Relaxed structures: Cm AlGa3N4(010) [wurtzite (11-20)] on I-4 ZnGa2S4(100)

1 cell of AlGa3N4(010) on 1 of ZnGa2S4(100), with [001] along [010]; the film is strained by +0.6% and −3.6% in the plane and +1.3% along its normal. The learned potential PET-MAD placed the film on the substrate, for up to three pairs of terminations. DFT then relaxed up to 6 Å on each side of the interface, with the rest of the substrate held and the rest of the film rigid, and the same atoms of each slab alone.

The interface (12 Al, 50 Ga, 48 N, 28 S and 7 Zn atoms), relaxed in r2SCAN+rVV10:
145
Lattice="5.2788 0 0 0 10.3367 0 0 0 51.84" pbc="T T F"
S 1.373 1.212 6.765
S 3.924 3.956 6.878
Ga 2.604 2.518 8.005
Zn 0.304 0.399 8.489
Ga 4.95 4.748 8.601
S 3.95 6.545 9.518
S 3.9 1.396 9.625
S 1.371 3.785 9.61
S 1.383 8.983 9.561
Zn 2.616 5.214 10.944
Ga 0.016 7.769 10.918
Ga 2.666 10.332 10.909
S 1.312 1.339 12.182
S 4.01 3.832 12.221
S 1.33 6.544 12.317
S 3.907 8.981 12.255
Zn 0 0 13.56
Ga 2.639 2.584 13.56
Ga 0 5.168 13.56
S 3.942 6.524 14.82
S 3.976 1.356 14.94
S 1.26 3.813 14.897
S 1.38 8.981 14.863
Ga 2.639 0 16.199
Zn 2.639 5.168 16.199
Ga 0 7.753 16.199
S 1.302 1.356 17.459
S 4.019 3.813 17.502
S 3.899 8.981 17.536
S 1.337 6.524 17.579
Zn 0 0 18.839
Ga 2.639 2.584 18.839
Ga 0 5.168 18.839
S 3.934 6.52 20.09
S 1.381 8.982 20.132
S 3.955 1.336 20.227
S 1.276 3.831 20.184
Zn 2.673 5.185 21.505
Ga 5.266 7.763 21.45
Ga 2.612 10.319 21.507
S 1.314 1.401 22.753
S 4.008 3.74 22.794
S 3.912 8.96 22.825
S 1.321 6.573 22.87
Ga 0.286 4.849 23.905
Zn 5.059 0.31 24.006
Ga 2.673 2.485 24.339
S 1.801 4.258 25.389
S 3.476 0.793 25.495
N 4.214 3.624 27.346
N 4.23 8.865 27.334
N 0.79 1.108 27.386
N 0.772 6.285 27.448
Al 4.384 1.816 27.469
Ga 0.602 4.425 27.524
Ga 4.397 7.058 27.622
Ga 0.627 9.632 27.6
Ga 3.397 4.31 28.931
Ga 3.393 9.539 28.948
N 3.478 1.144 28.99
Ga 1.652 1.757 28.954
N 1.597 3.69 28.986
N 3.365 6.265 29.004
Al 1.625 6.907 28.975
N 1.625 8.807 28.993
N 0.767 1.113 30.591
Al 4.285 1.753 30.592
N 4.246 3.651 30.578
Ga 0.757 4.357 30.596
N 0.817 6.316 30.604
Ga 4.265 6.926 30.612
N 4.243 8.869 30.577
Ga 0.773 9.508 30.613
N 3.464 1.147 32.191
Ga 1.632 1.76 32.189
N 1.608 3.699 32.191
Ga 3.415 4.327 32.181
N 3.387 6.276 32.197
Al 1.633 6.917 32.193
N 1.623 8.814 32.195
Ga 3.409 9.529 32.186
N 0.747 1.115 33.79
Al 4.271 1.754 33.789
N 4.259 3.654 33.79
Ga 0.77 4.358 33.789
N 0.824 6.315 33.789
Ga 4.267 6.92 33.789
N 4.251 8.866 33.789
Ga 0.777 9.503 33.79
N 3.463 1.146 35.391
Ga 1.628 1.752 35.391
N 1.612 3.697 35.391
Ga 3.416 4.334 35.391
N 3.387 6.283 35.391
Al 1.632 6.923 35.391
N 1.62 8.823 35.391
Ga 3.41 9.527 35.391
N 0.747 1.115 36.992
Al 4.271 1.754 36.992
N 4.259 3.654 36.992
Ga 0.77 4.358 36.992
N 0.824 6.315 36.992
Ga 4.267 6.92 36.992
N 4.251 8.866 36.992
Ga 0.777 9.503 36.992
N 3.463 1.146 38.594
Ga 1.628 1.752 38.594
N 1.612 3.697 38.594
Ga 3.416 4.334 38.594
N 3.387 6.283 38.594
Al 1.632 6.923 38.593
N 1.62 8.823 38.594
Ga 3.41 9.527 38.594
N 0.747 1.115 40.195
Al 4.271 1.754 40.195
N 4.259 3.654 40.195
Ga 0.77 4.358 40.195
N 0.824 6.315 40.195
Ga 4.267 6.92 40.195
N 4.251 8.866 40.195
Ga 0.777 9.503 40.195
N 3.465 1.151 41.789
Ga 1.633 1.762 41.772
N 1.599 3.704 41.809
Ga 3.409 4.341 41.777
N 3.398 6.288 41.798
Al 1.639 6.926 41.773
N 1.61 8.823 41.801
Ga 3.4 9.528 41.778
N 0.748 1.114 43.391
Al 4.285 1.744 43.41
N 4.248 3.641 43.404
Ga 0.745 4.354 43.442
N 0.818 6.305 43.377
Ga 4.282 6.925 43.431
N 4.249 8.862 43.398
Ga 0.759 9.501 43.439
Ga 1.786 1.898 44.789
Ga 3.244 4.461 44.805
Al 1.798 7.034 44.77
Ga 3.222 9.638 44.806
N 3.451 1.113 44.945
N 3.41 6.269 45.005
N 1.598 8.792 45.008
N 1.568 3.701 45.055

The strained slab of Cm AlGa3N4(010) [wurtzite (11-20)] alone (12 Al, 36 Ga and 48 N atoms), relaxed in r2SCAN+rVV10:
96
Lattice="5.2788 0 0 0 10.3367 0 0 0 32" pbc="T T F"
N 4.212 8.87 7.134
N 0.775 1.099 7.189
N 4.239 3.622 7.178
N 0.802 6.28 7.246
Al 4.442 1.862 7.414
Ga 0.588 4.466 7.372
Ga 4.416 7.063 7.386
Ga 0.611 9.623 7.371
Ga 3.402 4.328 8.748
Ga 3.39 9.517 8.746
N 3.462 1.133 8.816
Ga 1.648 1.753 8.761
N 1.611 3.688 8.79
N 3.388 6.275 8.798
Al 1.644 6.911 8.776
N 1.614 8.809 8.786
N 0.763 1.115 10.399
Al 4.281 1.752 10.42
N 4.252 3.651 10.391
Ga 0.762 4.359 10.407
N 0.828 6.316 10.405
Ga 4.276 6.93 10.412
N 4.241 8.871 10.385
Ga 0.771 9.505 10.409
N 3.46 1.143 12.005
Ga 1.631 1.76 11.996
N 1.614 3.698 11.997
Ga 3.419 4.332 11.991
N 3.393 6.279 11.999
Al 1.637 6.919 11.998
N 1.621 8.816 11.997
Ga 3.409 9.525 11.993
N 0.75 1.115 13.595
Al 4.273 1.755 13.595
N 4.262 3.655 13.595
Ga 0.773 4.358 13.595
N 0.826 6.315 13.595
Ga 4.27 6.921 13.595
N 4.253 8.866 13.595
Ga 0.779 9.503 13.596
N 3.465 1.147 15.197
Ga 1.63 1.752 15.197
N 1.614 3.697 15.197
Ga 3.418 4.335 15.197
N 3.389 6.283 15.197
Al 1.634 6.923 15.197
N 1.622 8.823 15.197
Ga 3.412 9.527 15.197
N 0.75 1.115 16.798
Al 4.273 1.755 16.798
N 4.262 3.655 16.798
Ga 0.773 4.358 16.798
N 0.826 6.315 16.798
Ga 4.27 6.921 16.798
N 4.253 8.866 16.798
Ga 0.779 9.503 16.798
N 3.465 1.147 18.399
Ga 1.63 1.752 18.4
N 1.614 3.697 18.4
Ga 3.418 4.335 18.4
N 3.389 6.283 18.4
Al 1.634 6.923 18.399
N 1.622 8.823 18.4
Ga 3.412 9.527 18.4
N 0.75 1.115 20.001
Al 4.273 1.755 20.001
N 4.262 3.655 20.001
Ga 0.773 4.358 20.001
N 0.826 6.315 20.001
Ga 4.27 6.921 20.001
N 4.253 8.866 20.001
Ga 0.779 9.503 20.001
N 3.468 1.151 21.595
Ga 1.635 1.762 21.578
N 1.602 3.705 21.614
Ga 3.411 4.342 21.583
N 3.4 6.288 21.604
Al 1.642 6.926 21.579
N 1.612 8.824 21.607
Ga 3.402 9.529 21.584
N 0.75 1.114 23.196
Al 4.287 1.744 23.215
N 4.251 3.641 23.21
Ga 0.748 4.355 23.248
N 0.82 6.305 23.183
Ga 4.284 6.925 23.237
N 4.252 8.862 23.204
Ga 0.762 9.501 23.245
Ga 1.788 1.898 24.595
Ga 3.246 4.461 24.611
Al 1.8 7.034 24.576
Ga 3.224 9.638 24.612
N 3.453 1.113 24.751
N 3.413 6.269 24.811
N 1.6 8.792 24.814
N 1.57 3.702 24.861
